Relaxed structures from a DFT study of Re at the Σ7 (321)[-111] symmetric tilt grain boundary in bcc Mo

They can include metastable forms and reference structures, such as a clean host or a free molecule. Learned potentials proposed many of the starting structures, and made any amorphous part.

A periodic cell (Mo149Re), relaxed in r2SCAN with the first 20 atoms held:
150
Lattice="7.2764 6.8065 0 -6.3669 6.8065 0 0 0 25.7458" pbc="T T T"
Mo -0.894 1.156 0.536
Mo -4.533 7.961 0.536
Mo -1.804 7.962 0.536
Mo 0.925 7.962 0.536
Mo 3.654 7.962 0.536
Mo -1.869 3.673 0.943
Mo 0.859 3.672 0.943
Mo 3.588 3.673 0.943
Mo -0.05 10.479 0.943
Mo 2.678 10.479 0.943
Mo 0.036 1.312 23.963
Mo -3.602 8.119 23.963
Mo -0.873 8.119 23.963
Mo 1.855 8.119 23.963
Mo 4.584 8.119 23.963
Mo -2.767 5.698 24.999
Mo -0.039 5.698 24.999
Mo 2.69 5.698 24.999
Mo 5.419 5.698 24.999
Mo 1.78 12.504 24.999
Mo -5.473 5.995 2.044
Mo -2.745 5.995 2.043
Mo -0.016 5.995 2.044
Mo 2.713 5.995 2.044
Mo 5.442 5.995 2.044
Mo -0.019 1.681 2.899
Mo -3.657 8.487 2.898
Mo -0.929 8.487 2.898
Mo 1.8 8.487 2.899
Mo 4.528 8.487 2.899
Mo -3.648 4.066 3.637
Mo -0.92 4.066 3.636
Mo 1.809 4.066 3.638
Mo -1.828 10.872 3.637
Mo 0.9 10.873 3.637
Mo -4.577 6.499 4.54
Mo -1.848 6.499 4.54
Mo 0.881 6.499 4.539
Mo 3.609 6.499 4.54
Mo 6.337 6.498 4.54
Mo -1.847 2.132 5.375
Mo 0.882 2.132 5.373
Mo -2.756 8.939 5.373
Mo -0.026 8.939 5.374
Mo 2.701 8.939 5.375
Mo -2.747 4.55 6.194
Mo -0.017 4.55 6.195
Mo 2.712 4.549 6.192
Mo -0.928 11.356 6.194
Mo 1.8 11.356 6.194
Mo -0.023 0.184 7.052
Mo -3.66 6.99 7.051
Mo -0.93 6.992 7.051
Mo 1.798 6.99 7.052
Mo 4.526 6.99 7.053
Mo -0.933 2.608 7.917
Mo 1.797 2.608 7.915
Mo -1.839 9.415 7.917
Mo 0.889 9.415 7.92
Mo 3.615 9.416 7.92
Mo -4.566 5.024 8.705
Mo -1.836 5.022 8.705
Mo 0.891 5.021 8.698
Mo 3.62 5.021 8.707
Mo -0.019 11.828 8.708
Mo -5.469 7.483 9.563
Mo -2.736 7.483 9.563
Mo -0.005 7.479 9.568
Mo 2.719 7.479 9.57
Mo 5.444 7.482 9.569
Mo -2.736 3.066 10.517
Mo -0.009 3.063 10.516
Mo 2.718 3.057 10.507
Mo -0.918 9.867 10.523
Mo 1.813 9.866 10.528
Mo -3.68 5.469 11.1
Mo -0.947 5.468 11.103
Mo 1.785 5.456 11.117
Mo 4.497 5.457 11.113
Mo 0.863 12.274 11.105
Mo -0.884 1.109 12.116
Mo -4.524 7.916 12.112
Mo -1.797 7.912 12.118
Mo 0.938 7.909 12.12
Mo 3.664 7.908 12.126
Mo -2.755 5.689 13.417
Mo -0.018 5.691 13.422
Re 2.71 5.719 13.439
Mo 5.432 5.7 13.424
Mo 1.799 12.498 13.418
Mo -1.767 3.166 13.793
Mo 0.969 3.182 13.779
Mo -2.687 10 13.751
Mo 0.045 9.972 13.778
Mo 2.779 9.968 13.787
Mo -1.801 7.644 14.913
Mo 0.931 7.647 14.913
Mo -4.526 7.657 14.907
Mo 3.655 7.651 14.915
Mo 6.387 7.655 14.914
Mo -3.623 5.142 15.768
Mo -0.892 5.144 15.769
Mo 1.834 5.141 15.77
Mo 4.56 5.145 15.766
Mo 0.924 11.95 15.765
Mo 0.009 2.76 16.506
Mo 2.735 2.762 16.499
Mo -0.905 9.565 16.493
Mo 1.826 9.565 16.502
Mo 4.557 9.57 16.512
Mo -5.43 7.126 17.406
Mo -2.702 7.126 17.406
Mo 0.027 7.124 17.408
Mo 2.753 7.125 17.41
Mo 5.483 7.125 17.407
Mo -1.799 4.68 18.244
Mo 3.659 4.681 18.242
Mo 0.02 11.488 18.24
Mo 2.749 11.489 18.244
Mo 0.928 4.679 18.252
Mo -0.897 2.257 19.064
Mo 1.833 2.257 19.062
Mo -1.806 9.066 19.059
Mo 0.921 9.066 19.059
Mo 3.65 9.066 19.062
Mo -3.622 6.62 19.92
Mo -0.895 6.622 19.922
Mo 1.835 6.62 19.922
Mo 4.563 6.619 19.921
Mo 0.925 13.426 19.921
Mo -2.712 4.187 20.79
Mo 0.017 4.187 20.788
Mo 2.747 4.187 20.79
Mo -0.893 10.993 20.789
Mo 1.835 10.993 20.788
Mo 0.917 1.775 21.573
Mo -2.721 8.583 21.572
Mo 0.007 8.582 21.572
Mo 2.735 8.582 21.572
Mo 5.465 8.582 21.572
Mo -4.545 6.109 22.434
Mo -1.816 6.109 22.434
Mo 0.912 6.109 22.434
Mo 3.641 6.109 22.434
Mo 6.37 6.108 22.434
Mo -0.916 3.73 23.405
Mo 1.812 3.729 23.403
Mo -1.826 10.535 23.405
Mo 0.903 10.536 23.404
Mo 3.631 10.536 23.404

A periodic cell (Mo149Re), relaxed in r2SCAN with the first 20 atoms held:
150
Lattice="7.2764 6.8065 0 -6.3669 6.8065 0 0 0 25.7458" pbc="T T T"
Mo -0.894 1.156 0.536
Mo -4.533 7.961 0.536
Mo -1.804 7.962 0.536
Mo 0.925 7.962 0.536
Mo 3.654 7.962 0.536
Mo -1.869 3.673 0.943
Mo 0.859 3.672 0.943
Mo 3.588 3.673 0.943
Mo -0.05 10.479 0.943
Mo 2.678 10.479 0.943
Mo 0.036 1.312 23.963
Mo -3.602 8.119 23.963
Mo -0.873 8.119 23.963
Mo 1.855 8.119 23.963
Mo 4.584 8.119 23.963
Mo -2.767 5.698 24.999
Mo -0.039 5.698 24.999
Mo 2.69 5.698 24.999
Mo 5.419 5.698 24.999
Mo 1.78 12.504 24.999
Mo -5.475 6.011 2.045
Mo -2.747 6.011 2.045
Mo -0.018 6.011 2.044
Mo 2.711 6.011 2.043
Mo 5.44 6.011 2.045
Mo -0.023 1.707 2.895
Mo -3.661 8.513 2.895
Mo -0.932 8.514 2.896
Mo 1.796 8.514 2.896
Mo 4.524 8.514 2.896
Mo -3.651 4.095 3.638
Mo -0.922 4.095 3.636
Mo 1.806 4.094 3.637
Mo -1.831 10.901 3.636
Mo 0.898 10.902 3.637
Mo -4.581 6.537 4.538
Mo -1.852 6.536 4.538
Mo 0.877 6.538 4.536
Mo 3.605 6.537 4.535
Mo 6.334 6.537 4.538
Mo -1.85 2.177 5.373
Mo 0.88 2.176 5.372
Mo -2.759 8.982 5.373
Mo -0.031 8.984 5.375
Mo 2.697 8.985 5.375
Mo -2.752 4.601 6.19
Mo -0.022 4.597 6.189
Mo 2.706 4.598 6.185
Mo -0.93 11.405 6.189
Mo 1.796 11.406 6.195
Mo -0.935 7.048 7.05
Mo 1.792 7.048 7.047
Mo 4.521 7.048 7.048
Mo -0.026 0.241 7.052
Mo -3.663 7.048 7.051
Mo -0.933 2.675 7.915
Mo 1.793 2.67 7.922
Mo -1.846 9.479 7.925
Mo 0.881 9.478 7.93
Mo 3.612 9.476 7.924
Mo -4.567 5.082 8.697
Mo -1.837 5.08 8.69
Mo 0.89 5.083 8.688
Mo 3.612 5.078 8.676
Mo -0.025 11.889 8.695
Mo -5.469 7.56 9.565
Mo -2.738 7.564 9.566
Mo -0.016 7.558 9.564
Mo 2.713 7.559 9.561
Mo 5.44 7.555 9.567
Mo -2.733 3.116 10.546
Mo -0.001 3.119 10.548
Mo 2.735 3.135 10.556
Mo 1.812 9.93 10.552
Mo -0.924 9.954 10.577
Re 4.5 5.575 11.044
Mo -3.681 5.541 11.075
Mo -0.962 5.538 11.07
Mo 1.774 5.549 11.062
Mo 0.861 12.356 11.072
Mo -0.881 1.12 12.136
Mo -4.516 7.93 12.13
Mo -1.789 7.932 12.134
Mo 0.937 7.927 12.132
Mo 3.664 7.926 12.132
Mo -2.745 5.617 13.392
Mo -0.006 5.61 13.383
Mo 2.732 5.601 13.372
Mo 5.444 5.574 13.371
Mo 1.803 12.416 13.389
Mo -1.773 3.11 13.835
Mo 0.951 3.107 13.84
Mo 0.049 9.905 13.848
Mo 2.779 9.913 13.84
Mo -2.688 9.9 13.855
Mo -4.537 7.571 14.915
Mo -1.8 7.57 14.916
Mo 0.933 7.566 14.912
Mo 3.659 7.566 14.905
Mo 6.379 7.567 14.908
Mo -3.621 5.087 15.763
Mo -0.892 5.087 15.761
Mo 1.836 5.087 15.759
Mo 4.565 5.086 15.759
Mo 0.926 11.892 15.763
Mo 0.007 2.699 16.51
Mo 2.736 2.697 16.512
Mo -0.899 9.501 16.514
Mo 1.83 9.502 16.51
Mo 4.557 9.504 16.509
Mo -5.433 7.071 17.408
Mo -2.703 7.071 17.409
Mo 0.028 7.069 17.408
Mo 2.756 7.069 17.406
Mo 5.483 7.07 17.405
Mo -1.796 4.632 18.244
Mo 0.933 4.632 18.244
Mo 3.661 4.632 18.244
Mo 0.023 11.438 18.244
Mo 2.752 11.438 18.244
Mo -0.897 2.216 19.062
Mo 1.832 2.215 19.063
Mo -1.806 9.022 19.064
Mo 0.924 9.022 19.063
Mo 3.652 9.022 19.063
Mo -3.622 6.582 19.921
Mo -0.893 6.582 19.921
Mo 1.836 6.582 19.921
Mo 4.564 6.582 19.921
Mo 0.925 13.389 19.921
Mo -2.712 4.158 20.791
Mo 0.017 4.158 20.791
Mo 2.746 4.158 20.791
Mo -0.893 10.964 20.791
Mo 1.836 10.964 20.791
Mo 0.918 1.75 21.571
Mo -2.721 8.556 21.572
Mo 0.008 8.556 21.572
Mo 2.737 8.556 21.572
Mo 5.466 8.556 21.571
Mo -4.546 6.092 22.436
Mo -1.817 6.092 22.437
Mo 0.912 6.092 22.437
Mo 3.64 6.092 22.437
Mo 6.369 6.092 22.436
Mo -0.915 3.721 23.407
Mo 1.813 3.72 23.408
Mo -1.825 10.527 23.407
Mo 0.904 10.527 23.407
Mo 3.633 10.527 23.407

A periodic cell (Mo149Re), relaxed in r2SCAN with the first 20 atoms held:
150
Lattice="7.2764 6.8065 0 -6.3669 6.8065 0 0 0 25.7458" pbc="T T T"
Mo -0.894 1.156 0.536
Mo -4.533 7.961 0.536
Mo -1.804 7.962 0.536
Mo 0.925 7.962 0.536
Mo 3.654 7.962 0.536
Mo -1.869 3.673 0.943
Mo 0.859 3.672 0.943
Mo 3.588 3.673 0.943
Mo -0.05 10.479 0.943
Mo 2.678 10.479 0.943
Mo 0.036 1.312 23.963
Mo -3.602 8.119 23.963
Mo -0.873 8.119 23.963
Mo 1.855 8.119 23.963
Mo 4.584 8.119 23.963
Mo -2.767 5.698 24.999
Mo -0.039 5.698 24.999
Mo 2.69 5.698 24.999
Mo 5.419 5.698 24.999
Mo 1.78 12.504 24.999
Mo -5.472 6 2.045
Mo -2.744 6 2.045
Mo -0.015 6 2.044
Mo 2.714 6 2.045
Mo 5.442 6 2.045
Mo -0.019 1.689 2.898
Mo -3.657 8.496 2.898
Mo -0.928 8.495 2.898
Mo 1.8 8.495 2.898
Mo 4.529 8.495 2.898
Mo -3.646 4.075 3.637
Mo -0.918 4.076 3.637
Mo 1.811 4.075 3.638
Mo -1.827 10.881 3.638
Mo 0.901 10.881 3.638
Mo -4.575 6.511 4.54
Mo -1.846 6.511 4.539
Mo 0.881 6.511 4.541
Mo 3.61 6.511 4.541
Mo 6.339 6.511 4.539
Mo -1.845 2.146 5.375
Mo 0.884 2.147 5.373
Mo -2.754 8.953 5.375
Mo -0.026 8.952 5.376
Mo 2.702 8.953 5.376
Mo -2.744 4.565 6.193
Mo -0.015 4.565 6.194
Mo 2.712 4.565 6.194
Mo -0.926 11.372 6.193
Mo 1.803 11.371 6.192
Mo -3.659 7.008 7.049
Mo -0.019 0.202 7.051
Mo -0.93 7.008 7.055
Mo 1.798 7.008 7.055
Mo 4.527 7.009 7.052
Mo -0.929 2.628 7.92
Mo 1.802 2.626 7.923
Mo -1.838 9.436 7.923
Mo 0.888 9.436 7.924
Mo 3.617 9.435 7.92
Mo -4.56 5.042 8.701
Mo -1.832 5.039 8.701
Mo 0.897 5.038 8.705
Mo 3.626 5.04 8.702
Mo -0.011 11.852 8.699
Mo -5.463 7.509 9.568
Mo -2.733 7.509 9.569
Mo -0.012 7.505 9.57
Mo 2.718 7.507 9.569
Mo 5.449 7.508 9.564
Mo -2.731 3.08 10.529
Mo 0 3.074 10.533
Mo 2.731 3.076 10.535
Mo -0.915 9.886 10.541
Mo 1.816 9.886 10.535
Mo -3.676 5.492 11.091
Mo -0.953 5.486 11.093
Mo 1.777 5.487 11.096
Mo 4.506 5.49 11.092
Mo 0.869 12.298 11.091
Mo -0.885 1.11 12.124
Mo -4.508 7.914 12.126
Re -1.792 7.917 12.108
Mo 0.923 7.916 12.128
Mo 3.672 7.92 12.123
Mo -2.76 5.673 13.412
Mo -0.028 5.688 13.411
Mo 2.705 5.673 13.411
Mo 5.433 5.657 13.41
Mo 1.793 12.466 13.41
Mo -1.768 3.156 13.802
Mo 0.961 3.151 13.792
Mo -2.68 9.931 13.773
Mo 0.049 9.94 13.791
Mo 2.779 9.949 13.801
Mo -4.542 7.624 14.919
Mo -1.806 7.63 14.884
Mo 0.936 7.625 14.924
Mo 3.657 7.626 14.915
Mo 6.379 7.626 14.914
Mo -3.622 5.128 15.765
Mo -0.897 5.127 15.765
Mo 1.834 5.122 15.764
Mo 4.562 5.121 15.764
Mo 0.923 11.929 15.768
Mo 0.005 2.741 16.505
Mo 2.735 2.736 16.5
Mo -0.906 9.543 16.499
Mo 1.825 9.547 16.507
Mo 4.554 9.547 16.506
Mo -5.435 7.107 17.409
Mo -2.707 7.109 17.408
Mo 0.018 7.108 17.404
Mo 2.754 7.106 17.409
Mo 5.481 7.107 17.408
Mo -1.799 4.666 18.243
Mo 0.931 4.665 18.242
Mo 3.659 4.664 18.242
Mo 0.019 11.471 18.244
Mo 2.748 11.471 18.244
Mo -0.898 2.245 19.061
Mo 1.83 2.246 19.061
Mo -1.808 9.051 19.059
Mo 0.92 9.051 19.06
Mo 3.649 9.051 19.061
Mo -3.624 6.608 19.919
Mo -0.895 6.608 19.921
Mo 1.833 6.608 19.919
Mo 4.562 6.608 19.921
Mo 0.924 13.415 19.921
Mo -2.713 4.178 20.789
Mo 0.016 4.178 20.789
Mo 2.744 4.178 20.789
Mo -0.894 10.984 20.789
Mo 1.835 10.984 20.789
Mo 0.917 1.767 21.571
Mo -2.722 8.574 21.571
Mo 0.007 8.574 21.571
Mo 2.735 8.574 21.572
Mo 5.464 8.574 21.572
Mo -4.546 6.103 22.435
Mo -1.818 6.104 22.434
Mo 0.911 6.103 22.435
Mo 3.639 6.103 22.435
Mo 6.368 6.103 22.435
Mo -0.917 3.726 23.405
Mo 1.812 3.726 23.405
Mo -1.826 10.533 23.405
Mo 0.902 10.533 23.405
Mo 3.631 10.533 23.405

A periodic cell (Mo149Re), relaxed in r2SCAN with the first 20 atoms held:
150
Lattice="7.2764 6.8065 0 -6.3669 6.8065 0 0 0 25.7458" pbc="T T T"
Mo -0.894 1.156 0.536
Mo -4.533 7.961 0.536
Mo -1.804 7.962 0.536
Mo 0.925 7.962 0.536
Mo 3.654 7.962 0.536
Mo -1.869 3.673 0.943
Mo 0.859 3.672 0.943
Mo 3.588 3.673 0.943
Mo -0.05 10.479 0.943
Mo 2.678 10.479 0.943
Mo 0.036 1.312 23.963
Mo -3.602 8.119 23.963
Mo -0.873 8.119 23.963
Mo 1.855 8.119 23.963
Mo 4.584 8.119 23.963
Mo -2.767 5.698 24.999
Mo -0.039 5.698 24.999
Mo 2.69 5.698 24.999
Mo 5.419 5.698 24.999
Mo 1.78 12.504 24.999
Mo -5.474 5.999 2.045
Mo -2.745 6 2.044
Mo -0.017 6 2.045
Mo 2.712 6 2.044
Mo 5.441 5.999 2.045
Mo -0.021 1.688 2.897
Mo -3.659 8.495 2.898
Mo -0.93 8.495 2.898
Mo 1.798 8.495 2.898
Mo 4.527 8.495 2.898
Mo -3.649 4.074 3.637
Mo -0.92 4.074 3.637
Mo 1.808 4.074 3.637
Mo -1.83 10.881 3.637
Mo 0.899 10.881 3.637
Mo -4.578 6.51 4.538
Mo -1.85 6.51 4.54
Mo 0.879 6.51 4.54
Mo 3.607 6.51 4.539
Mo 6.336 6.509 4.539
Mo -1.848 2.145 5.374
Mo 0.881 2.145 5.374
Mo -2.757 8.951 5.375
Mo -0.029 8.951 5.375
Mo 2.699 8.951 5.375
Mo -2.748 4.564 6.193
Mo -0.02 4.564 6.193
Mo 2.708 4.564 6.193
Mo -0.93 11.37 6.193
Mo 1.799 11.37 6.193
Mo -0.024 0.2 7.05
Mo -3.662 7.006 7.052
Mo -0.933 7.006 7.052
Mo 1.794 7.006 7.053
Mo 4.523 7.006 7.051
Mo -0.935 2.627 7.919
Mo 1.793 2.627 7.919
Mo -1.845 9.433 7.921
Mo 0.883 9.433 7.921
Mo 3.612 9.433 7.919
Mo -4.567 5.037 8.699
Mo -1.837 5.039 8.702
Mo 0.892 5.038 8.703
Mo 3.619 5.037 8.702
Mo -0.02 11.844 8.7
Mo -5.471 7.504 9.561
Mo -2.742 7.506 9.564
Mo -0.017 7.505 9.57
Mo 2.715 7.505 9.564
Mo 5.443 7.505 9.562
Mo -2.736 3.078 10.53
Mo -0.01 3.078 10.525
Mo 2.722 3.073 10.534
Mo -0.919 9.881 10.539
Mo 1.813 9.886 10.529
Mo -3.683 5.491 11.092
Mo -0.957 5.487 11.099
Mo 1.768 5.485 11.099
Mo 4.496 5.486 11.093
Mo 0.861 12.294 11.089
Mo -0.89 1.107 12.119
Mo -4.537 7.91 12.111
Mo 0.944 7.92 12.118
Mo 3.666 7.917 12.121
Mo -1.8 7.915 12.157
Mo -2.754 5.667 13.415
Mo -0.034 5.686 13.421
Mo 2.698 5.674 13.416
Mo 5.432 5.652 13.407
Mo 1.798 12.462 13.408
Mo -1.771 3.151 13.8
Mo 0.962 3.151 13.797
Mo -2.671 9.929 13.797
Mo 0.039 9.937 13.82
Mo 2.774 9.95 13.81
Mo -4.519 7.622 14.904
Re -1.796 7.614 14.934
Mo 0.919 7.626 14.917
Mo 3.662 7.625 14.915
Mo 6.382 7.622 14.908
Mo -3.617 5.127 15.77
Mo -0.894 5.122 15.769
Mo 1.836 5.122 15.765
Mo 4.564 5.122 15.766
Mo 0.928 11.933 15.768
Mo 0.013 2.731 16.502
Mo 2.746 2.732 16.5
Mo -0.9 9.548 16.507
Mo 1.83 9.546 16.508
Mo 4.558 9.546 16.506
Mo -5.428 7.11 17.403
Mo -2.7 7.107 17.409
Mo 0.024 7.107 17.407
Mo 2.755 7.107 17.406
Mo 5.485 7.107 17.407
Mo -1.795 4.664 18.245
Mo 0.935 4.661 18.239
Mo 3.664 4.664 18.244
Mo 0.026 11.476 18.247
Mo 2.753 11.473 18.245
Mo -0.894 2.243 19.061
Mo 1.835 2.244 19.061
Mo -1.804 9.052 19.061
Mo 0.924 9.052 19.061
Mo 3.653 9.05 19.062
Mo -3.623 6.608 19.925
Mo -0.893 6.607 19.92
Mo 1.835 6.608 19.919
Mo 4.564 6.608 19.921
Mo 0.927 13.415 19.921
Mo -2.711 4.177 20.79
Mo 0.019 4.178 20.789
Mo 2.746 4.178 20.789
Mo -0.891 10.985 20.79
Mo 1.837 10.983 20.791
Mo 0.918 1.768 21.572
Mo -2.72 8.574 21.572
Mo 0.008 8.573 21.572
Mo 2.737 8.574 21.572
Mo 5.466 8.574 21.572
Mo -4.545 6.104 22.435
Mo -1.816 6.103 22.436
Mo 0.913 6.104 22.434
Mo 3.641 6.104 22.435
Mo 6.369 6.104 22.435
Mo -0.916 3.727 23.406
Mo 1.813 3.727 23.405
Mo -1.825 10.533 23.405
Mo 0.903 10.533 23.405
Mo 3.632 10.533 23.406

A periodic cell (Mo149Re), relaxed in r2SCAN with the first 20 atoms held:
150
Lattice="7.2764 6.8065 0 -6.3669 6.8065 0 0 0 25.7458" pbc="T T T"
Mo -0.894 1.156 0.536
Mo -4.533 7.961 0.536
Mo -1.804 7.962 0.536
Mo 0.925 7.962 0.536
Mo 3.654 7.962 0.536
Mo -1.869 3.673 0.943
Mo 0.859 3.672 0.943
Mo 3.588 3.673 0.943
Mo -0.05 10.479 0.943
Mo 2.678 10.479 0.943
Mo 0.036 1.312 23.963
Mo -3.602 8.119 23.963
Mo -0.873 8.119 23.963
Mo 1.855 8.119 23.963
Mo 4.584 8.119 23.963
Mo -2.767 5.698 24.999
Mo -0.039 5.698 24.999
Mo 2.69 5.698 24.999
Mo 5.419 5.698 24.999
Mo 1.78 12.504 24.999
Mo -5.472 5.999 2.045
Mo -2.743 5.998 2.044
Mo -0.014 5.998 2.044
Mo 2.714 5.999 2.044
Mo 5.443 5.998 2.044
Mo -0.018 1.687 2.898
Mo -3.656 8.493 2.898
Mo -0.927 8.493 2.898
Mo 1.801 8.493 2.898
Mo 4.53 8.493 2.898
Mo -3.645 4.073 3.637
Mo -0.917 4.073 3.637
Mo 1.812 4.072 3.637
Mo -1.826 10.879 3.637
Mo 0.902 10.879 3.637
Mo -4.574 6.507 4.539
Mo -1.846 6.507 4.539
Mo 0.883 6.507 4.539
Mo 3.611 6.507 4.539
Mo 6.34 6.507 4.539
Mo -1.844 2.142 5.374
Mo 0.885 2.142 5.374
Mo -2.753 8.949 5.374
Mo -0.024 8.949 5.374
Mo 2.704 8.949 5.374
Mo -2.743 4.561 6.193
Mo -0.015 4.561 6.193
Mo 2.714 4.561 6.193
Mo -0.924 11.367 6.192
Mo 1.804 11.367 6.193
Mo -0.018 0.197 7.051
Mo -3.656 7.003 7.051
Mo -0.927 7.003 7.051
Mo 1.801 7.003 7.051
Mo 4.53 7.003 7.051
Mo -0.929 2.623 7.919
Mo 1.8 2.623 7.919
Mo -1.838 9.429 7.919
Mo 0.891 9.429 7.919
Mo 3.619 9.429 7.92
Mo -4.559 5.034 8.701
Mo -1.83 5.035 8.703
Mo 0.898 5.034 8.703
Mo 3.626 5.034 8.702
Mo -0.012 11.841 8.702
Mo -5.463 7.501 9.564
Mo -2.734 7.5 9.564
Mo -0.005 7.499 9.565
Mo 2.723 7.499 9.566
Mo 5.451 7.5 9.565
Mo -2.73 3.074 10.529
Mo -0.001 3.074 10.526
Mo 2.727 3.074 10.527
Mo -0.911 9.88 10.527
Mo 1.818 9.88 10.529
Mo -3.678 5.483 11.096
Mo -0.948 5.483 11.098
Mo 1.78 5.48 11.101
Mo 4.507 5.482 11.099
Mo 0.869 12.288 11.095
Mo -0.878 1.108 12.122
Mo -4.516 7.918 12.119
Mo -1.789 7.92 12.122
Mo 0.942 7.92 12.124
Mo 3.671 7.916 12.122
Mo -2.752 5.675 13.413
Mo -0.02 5.678 13.418
Mo 2.713 5.678 13.425
Mo 5.436 5.677 13.418
Mo 1.794 12.482 13.414
Mo -1.773 3.151 13.802
Mo 0.955 3.153 13.804
Mo -2.681 9.963 13.805
Mo 0.052 9.954 13.795
Mo 2.773 9.959 13.799
Mo -4.535 7.633 14.915
Mo -1.807 7.637 14.917
Mo 0.92 7.633 14.921
Mo 3.65 7.633 14.918
Mo 6.375 7.628 14.917
Mo -3.62 5.131 15.768
Mo -0.901 5.129 15.77
Mo 1.834 5.13 15.772
Re 4.554 5.134 15.777
Mo 0.919 11.938 15.765
Mo 0.004 2.745 16.507
Mo 2.738 2.755 16.504
Mo -0.909 9.564 16.498
Mo 1.821 9.554 16.504
Mo 4.55 9.551 16.507
Mo -5.434 7.115 17.406
Mo -2.703 7.116 17.409
Mo 0.025 7.107 17.411
Mo 2.755 7.106 17.407
Mo 5.477 7.108 17.404
Mo -1.8 4.67 18.247
Mo 0.929 4.671 18.246
Mo 0.014 11.479 18.239
Mo 2.747 11.478 18.241
Mo 3.656 4.669 18.251
Mo 1.831 2.249 19.062
Mo -0.897 2.253 19.065
Mo -1.808 9.056 19.06
Mo 0.921 9.054 19.057
Mo 3.65 9.054 19.06
Mo -3.625 6.612 19.921
Mo -0.896 6.612 19.922
Mo 1.834 6.611 19.923
Mo 4.562 6.611 19.922
Mo 0.922 13.418 19.919
Mo -2.715 4.181 20.79
Mo 0.015 4.18 20.791
Mo 2.743 4.18 20.794
Mo -0.894 10.987 20.789
Mo 1.832 10.988 20.785
Mo 0.916 1.769 21.573
Mo -2.722 8.576 21.573
Mo 0.007 8.577 21.572
Mo 2.735 8.577 21.572
Mo 5.463 8.577 21.572
Mo -4.547 6.105 22.434
Mo -1.818 6.105 22.434
Mo 0.911 6.106 22.436
Mo 3.64 6.105 22.436
Mo 6.368 6.105 22.434
Mo -0.917 3.728 23.405
Mo 1.811 3.727 23.405
Mo -1.826 10.533 23.405
Mo 0.902 10.534 23.405
Mo 3.63 10.534 23.404
